Relaxed structures: P4/nmm BaHI(001) on Fd-3m C(100)

4 cells of BaHI(001) on 13 of C(100), with [010] along [015]; the film is strained by −3.8% and −3.8% in the plane and +6.1% along its normal. The learned potential PET-MAD placed the film on the substrate, for up to three pairs of terminations. DFT then relaxed up to 6 Å on each side of the interface, with the rest of the substrate held and the rest of the film rigid, and the same atoms of each slab alone.

The interface (24 Ba, 208 C, 50 H and 24 I atoms), relaxed in r2SCAN+rVV10:
306
Lattice="-7.5494 -5.0329 0 5.0329 -7.5494 0 0 0 51.84" pbc="T T F"
H -2.762 -11.323 6.594
H -2.762 -8.806 6.594
H -0.246 -8.806 6.594
H 2.271 -8.806 6.594
H -5.279 -6.29 6.594
H -2.762 -6.29 6.594
H -0.246 -6.29 6.594
H 2.271 -6.29 6.594
H -5.279 -3.773 6.594
H -2.762 -3.773 6.594
H -0.246 -3.773 6.594
H 2.271 -3.773 6.594
H -0.246 -1.257 6.594
H -1.362 -11.327 7.359
H -3.878 -8.81 7.359
H -1.362 -8.81 7.359
H 1.155 -8.81 7.359
H -6.395 -6.294 7.359
H -3.878 -6.294 7.359
H -1.362 -6.294 7.359
H 1.155 -6.294 7.359
H 3.671 -6.294 7.359
H -3.878 -3.777 7.359
H -1.362 -3.777 7.359
H 1.155 -3.777 7.359
H -1.362 -1.261 7.359
C -2.368 -11.323 7.611
C -4.884 -8.807 7.611
C -2.368 -8.807 7.611
C 0.149 -8.807 7.611
C 2.665 -8.807 7.611
C -4.884 -6.29 7.611
C -2.368 -6.29 7.611
C 0.149 -6.29 7.611
C 2.665 -6.29 7.611
C -4.884 -3.774 7.611
C -2.368 -3.774 7.611
C 0.148 -3.774 7.611
C 0.149 -1.257 7.611
C -2.522 -10.065 8.446
C -0.005 -10.065 8.446
C -5.038 -7.549 8.446
C -2.522 -7.549 8.446
C -0.005 -7.549 8.446
C 2.511 -7.549 8.446
C 5.028 -7.549 8.446
C -5.038 -5.032 8.446
C -2.522 -5.032 8.446
C -0.005 -5.032 8.446
C 2.511 -5.032 8.446
C -2.522 -2.516 8.446
C -0.005 -2.516 8.446
C -3.776 -10.065 9.345
C -1.26 -10.065 9.345
C 1.257 -10.065 9.345
C -3.776 -7.549 9.345
C -1.26 -7.549 9.345
C 1.257 -7.549 9.345
C 3.773 -7.549 9.345
C -6.293 -5.032 9.345
C -3.776 -5.032 9.345
C -1.26 -5.032 9.345
C 1.257 -5.032 9.345
C -1.26 -2.516 9.345
C 1.257 -2.516 9.345
C -1.258 -11.324 10.229
C -3.774 -8.808 10.229
C -1.258 -8.808 10.229
C 1.259 -8.808 10.229
C -6.291 -6.291 10.229
C -3.774 -6.291 10.229
C -1.258 -6.291 10.229
C 1.259 -6.291 10.229
C 3.775 -6.291 10.229
C -3.774 -3.775 10.229
C -1.258 -3.775 10.229
C 1.259 -3.775 10.229
C -1.258 -1.258 10.229
C -2.516 -11.324 11.117
C -2.516 -8.808 11.117
C 0 -8.808 11.117
C 2.516 -8.808 11.117
C -5.033 -6.292 11.117
C -2.516 -6.292 11.117
C 0 -6.292 11.117
C 2.516 -6.291 11.117
C -5.033 -3.775 11.117
C -2.517 -3.775 11.117
C 0 -3.775 11.117
C 2.516 -3.775 11.117
C 0 -1.259 11.117
C -2.516 -10.066 12.002
C 0 -10.066 12.002
C -5.033 -7.549 12.002
C -2.516 -7.549 12.002
C 0 -7.549 12.002
C 2.517 -7.549 12.002
C -5.033 -5.033 12.002
C -2.516 -5.033 12.002
C 0 -5.033 12.002
C 2.517 -5.033 12.002
C -2.516 -2.517 12.002
C 0 -2.517 12.002
C 0 0 12.002
C -3.775 -10.066 12.892
C -1.258 -10.066 12.892
C -3.775 -7.549 12.892
C -1.258 -7.549 12.892
C 1.258 -7.549 12.892
C 3.775 -7.549 12.892
C -6.291 -5.033 12.892
C -3.775 -5.033 12.892
C -1.258 -5.033 12.892
C 1.258 -5.033 12.892
C -3.775 -2.516 12.892
C -1.258 -2.517 12.892
C 1.258 -2.517 12.892
C -1.258 -11.324 13.782
C -3.775 -8.808 13.782
C -1.258 -8.808 13.782
C 1.258 -8.808 13.782
C -6.291 -6.291 13.782
C -3.775 -6.291 13.782
C -1.258 -6.291 13.782
C 1.258 -6.291 13.782
C 3.775 -6.291 13.782
C -3.775 -3.775 13.782
C -1.258 -3.775 13.782
C 1.258 -3.775 13.782
C -1.258 -1.258 13.782
C -2.516 -11.324 14.672
C -2.517 -8.808 14.672
C 0 -8.808 14.672
C 2.517 -8.808 14.672
C -5.033 -6.291 14.672
C -2.516 -6.291 14.672
C 0 -6.291 14.672
C 2.517 -6.291 14.672
C -5.033 -3.775 14.672
C -2.516 -3.775 14.672
C 0 -3.775 14.672
C 2.517 -3.775 14.672
C 0 -1.258 14.672
C -2.516 -10.066 15.561
C 0 -10.066 15.561
C -5.033 -7.549 15.561
C -2.516 -7.549 15.561
C 0 -7.549 15.561
C 2.517 -7.549 15.561
C -5.033 -5.033 15.561
C -2.516 -5.033 15.561
C 0 -5.033 15.561
C 2.517 -5.033 15.561
C -2.516 -2.517 15.561
C 0 -2.517 15.561
C 0 0 15.561
C -3.775 -10.066 16.451
C -1.258 -10.066 16.451
C -3.775 -7.549 16.451
C -1.258 -7.549 16.451
C 1.258 -7.549 16.451
C 3.775 -7.549 16.451
C -6.291 -5.033 16.451
C -3.775 -5.033 16.451
C -1.258 -5.033 16.451
C 1.258 -5.033 16.451
C -3.775 -2.516 16.451
C -1.258 -2.517 16.451
C 1.258 -2.517 16.451
C -1.256 -11.323 17.337
C -3.776 -8.806 17.338
C -1.255 -8.806 17.335
C -6.283 -6.292 17.334
C -1.261 -6.292 17.335
C 1.262 -6.293 17.337
C 3.773 -6.29 17.337
C -1.26 -3.775 17.334
C 1.261 -3.775 17.337
C -1.262 -1.257 17.334
C 1.259 -8.82 17.354
C -3.778 -6.279 17.355
C -3.777 -3.775 17.354
C -2.518 -11.342 18.205
C -2.517 -8.778 18.204
C -0.005 -8.843 18.249
C 2.52 -8.806 18.247
C -2.516 -6.258 18.247
C 0.003 -6.32 18.201
C 2.517 -6.261 18.247
C -2.511 -3.8 18.247
C 0.002 -3.758 18.201
C 2.518 -3.804 18.248
C 0.003 -1.256 18.192
C -5.037 -6.29 18.253
C -5.04 -3.753 18.255
C -2.517 -10.061 19.007
C 0.007 -5.04 19.008
C 0.002 -7.653 19.127
C -5.034 -7.643 19.132
C 2.515 -7.455 19.129
C -2.521 -7.443 19.131
C -5.051 -4.959 19.127
C -2.491 -2.588 19.11
C 0.007 -2.425 19.108
C -0.006 -0.089 19.113
C -0.01 -10.06 19.218
C -2.494 -5.039 19.209
C 2.514 -5.032 19.231
C -3.686 -10.063 20.048
C -1.353 -10.066 20.044
C -1.155 -5.033 20.036
C -1.24 -2.511 20.047
C -1.259 -7.553 20.061
C 1.265 -7.56 20.061
C -3.786 -7.542 20.074
C 3.77 -7.549 20.058
C -6.305 -5.04 20.06
C -3.836 -4.993 20.121
C 1.166 -5.036 20.055
C -3.719 -2.554 20.112
C 1.258 -2.517 20.057
C -3.217 -11.335 20.731
C -1.831 -11.337 20.718
C -3.214 -8.793 20.726
C -1.831 -8.798 20.726
C 1.824 -8.814 20.75
C -5.752 -6.297 20.746
C -0.685 -6.307 20.722
C 0.699 -6.311 20.73
C -0.7 -3.757 20.717
C 0.69 -3.76 20.728
C -1.814 -1.258 20.728
C -4.359 -6.285 20.753
C -3.501 -3.78 20.922
I -4.488 -3.484 23.088
I 2.063 -4.685 23.504
I -0.491 -0.939 23.547
I -1.836 -7.165 23.659
Ba -1.182 -4.041 24.743
Ba 1.353 -7.851 24.773
Ba -2.437 -10.357 24.864
Ba -4.953 -6.568 24.869
H -0.479 -9.143 26.184
H 3.213 -6.606 26.225
H 0.111 -5.933 26.192
H -3.091 -5.218 26.2
H -6.155 -4.65 26.228
H 0.697 -2.822 26.222
H -2.489 -2.209 26.165
H -3.695 -8.463 26.262
Ba -1.79 -7.185 27.548
Ba 1.968 -4.693 27.602
Ba -0.549 -0.923 27.584
Ba -4.312 -3.42 27.712
I -2.43 -10.345 29.005
I 1.345 -7.828 29.005
I -4.946 -6.57 29.005
I -1.171 -4.054 29.005
I -1.801 -7.199 31.523
I 1.974 -4.683 31.523
I -4.317 -3.424 31.523
I -0.543 -0.908 31.523
Ba -2.43 -10.344 32.937
Ba 1.345 -7.827 32.937
Ba -4.947 -6.569 32.937
Ba -1.172 -4.053 32.937
H -0.542 -9.084 34.35
H -3.688 -8.456 34.35
H 3.233 -6.567 34.35
H 0.087 -5.94 34.35
H -3.058 -5.309 34.35
H -6.205 -4.682 34.35
H 0.716 -2.793 34.35
H -2.43 -2.165 34.35
Ba -1.8 -7.197 35.765
Ba 1.974 -4.681 35.765
Ba -4.317 -3.423 35.765
Ba -0.542 -0.906 35.765
I -2.43 -10.345 37.177
I 1.345 -7.828 37.177
I -4.946 -6.57 37.177
I -1.171 -4.054 37.177
I -1.801 -7.199 39.695
I 1.974 -4.683 39.695
I -4.317 -3.424 39.695
I -0.543 -0.908 39.695
Ba -2.433 -10.342 41.083
Ba 1.342 -7.826 41.083
Ba -4.949 -6.567 41.083
Ba -1.174 -4.051 41.083
H -0.546 -9.085 42.499
H -3.689 -8.457 42.499
H 3.229 -6.569 42.499
H 0.086 -5.94 42.499
H -3.063 -5.31 42.499
H -6.205 -4.682 42.499
H 0.712 -2.794 42.499
H -2.431 -2.166 42.499
Ba -1.8 -7.195 43.897
Ba 1.975 -4.679 43.897
Ba -4.316 -3.421 43.897
Ba -0.541 -0.904 43.897
I -2.428 -10.344 45.428
I 1.347 -7.827 45.428
I -4.944 -6.569 45.428
I -1.17 -4.053 45.428

The strained slab of P4/nmm BaHI(001) alone (24 Ba, 24 H and 24 I atoms), relaxed in r2SCAN+rVV10:
72
Lattice="-7.5494 -5.0329 0 5.0329 -7.5494 0 0 0 35.84" pbc="T T F"
I -1.815 -7.171 6.866
I 1.96 -4.654 6.866
I -4.331 -3.396 6.866
I -0.556 -0.88 6.866
Ba -2.444 -10.315 8.36
Ba 1.331 -7.798 8.36
Ba -4.96 -6.54 8.36
Ba -1.186 -4.024 8.36
H -0.557 -9.058 9.775
H -3.703 -8.429 9.775
H 3.217 -6.542 9.775
H 0.072 -5.912 9.775
H -3.074 -5.283 9.775
H -6.219 -4.654 9.775
H 0.701 -2.767 9.775
H -2.444 -2.138 9.775
Ba -1.815 -7.17 11.182
Ba 1.96 -4.654 11.182
Ba -4.332 -3.395 11.182
Ba -0.557 -0.879 11.182
I -2.444 -10.316 12.578
I 1.331 -7.8 12.578
I -4.96 -6.542 12.578
I -1.186 -4.025 12.578
I -1.815 -7.17 15.096
I 1.959 -4.654 15.096
I -4.332 -3.396 15.096
I -0.557 -0.879 15.096
Ba -2.444 -10.315 16.51
Ba 1.331 -7.799 16.51
Ba -4.961 -6.54 16.51
Ba -1.186 -4.024 16.51
H -0.556 -9.055 17.924
H -3.702 -8.428 17.924
H 3.219 -6.539 17.924
H 0.072 -5.911 17.924
H -3.073 -5.281 17.924
H -6.219 -4.653 17.924
H 0.702 -2.764 17.924
H -2.444 -2.136 17.924
Ba -1.815 -7.169 19.338
Ba 1.96 -4.652 19.338
Ba -4.331 -3.394 19.338
Ba -0.556 -0.877 19.338
I -2.444 -10.316 20.75
I 1.331 -7.8 20.75
I -4.96 -6.542 20.75
I -1.186 -4.025 20.75
I -1.815 -7.17 23.268
I 1.959 -4.654 23.268
I -4.332 -3.396 23.268
I -0.557 -0.879 23.268
Ba -2.447 -10.313 24.656
Ba 1.328 -7.797 24.656
Ba -4.963 -6.539 24.656
Ba -1.188 -4.022 24.656
H -0.56 -9.056 26.073
H -3.703 -8.428 26.073
H 3.214 -6.54 26.073
H 0.072 -5.912 26.073
H -3.077 -5.282 26.073
H -6.219 -4.653 26.073
H 0.698 -2.765 26.073
H -2.445 -2.137 26.073
Ba -1.814 -7.167 27.47
Ba 1.961 -4.65 27.47
Ba -4.33 -3.392 27.47
Ba -0.556 -0.876 27.47
I -2.442 -10.315 29.002
I 1.333 -7.799 29.002
I -4.958 -6.54 29.002
I -1.184 -4.024 29.002
